Relaxed structures from a DFT study of gaseous MnCp(NH2); name: amido(cyclopentadienyl)manganese

They can include metastable forms and fragments. An ion may have rearranged or come apart. Learned potentials proposed many of the starting structures.

The neutral form of MnCp(NH2) (5 C, 7 H, 1 Mn and 1 N atoms, sextet), relaxed in ωB97X-D3(BJ):
14
pbc="F F F"
Mn -0.176 -0.836 0.452
C -0.95 1.268 -0.32
C 0.142 1.506 0.56
C 1.312 0.942 -0.027
C 0.941 0.35 -1.266
C -0.458 0.547 -1.446
H -1.981 1.586 -0.163
H 0.096 2.047 1.507
H 2.319 0.975 0.392
H 1.612 -0.157 -1.961
H -1.045 0.227 -2.307
N -0.533 -2.477 1.342
H -0.299 -2.694 2.3
H -0.982 -3.285 0.936

The cation of MnCp(NH2) (5 C, 7 H, 1 Mn and 1 N atoms, charge +1, quintet), relaxed in ωB97X-D3(BJ):
14
pbc="F F F"
Mn -0.166 -0.76 0.406
C -0.958 1.194 -0.302
C 0.146 1.476 0.582
C 1.3 0.91 0.016
C 0.925 0.29 -1.237
C -0.456 0.513 -1.448
H -1.994 1.5 -0.14
H 0.082 2.015 1.528
H 2.307 0.928 0.438
H 1.607 -0.227 -1.916
H -1.041 0.182 -2.308
N -0.508 -2.331 1.27
H -0.262 -2.55 2.233
H -0.982 -3.141 0.877

The anion of MnCp(NH2) (5 C, 7 H, 1 Mn and 1 N atoms, charge -1, quintet), relaxed in ωB97X-D3(BJ):
14
pbc="F F F"
Mn -0.276 -1.119 0.028
C 0.51 1.101 1.101
C 1.181 1.114 -0.149
C 0.205 1.12 -1.178
C -1.08 1.119 -0.565
C -0.891 1.108 0.847
H 0.983 1.076 2.085
H 2.263 1.073 -0.294
H 0.402 1.112 -2.252
H -2.04 1.139 -1.084
H -1.68 1.118 1.601
N 0.33 -2.959 -0.077
H -0.084 -3.499 -0.833
H 0.177 -3.503 0.769

The neutral form of Mn(NH2) (2 H, 1 Mn and 1 N atoms, septet), relaxed in ωB97X-D3(BJ):
4
pbc="F F F"
Mn 0.509 -0.791 1.465
N -0.053 0.083 -0.154
H 0.231 -0.16 -1.093
H -0.687 0.868 -0.218

The cation of Mn(NH2) (2 H, 1 Mn and 1 N atoms, charge +1, sextet), relaxed in ωB97X-D3(BJ):
4
pbc="F F F"
Mn -0.092 -0.201 -1.639
N 0.009 0.02 0.162
H 0.499 0.773 0.629
H -0.416 -0.592 0.848

The anion of Mn(NH2) (2 H, 1 Mn and 1 N atoms, charge -1, sextet), relaxed in ωB97X-D3(BJ):
4
pbc="F F F"
Mn 0.515 -0.815 1.502
N -0.054 0.093 -0.166
H 0.275 -0.118 -1.101
H -0.736 0.84 -0.235
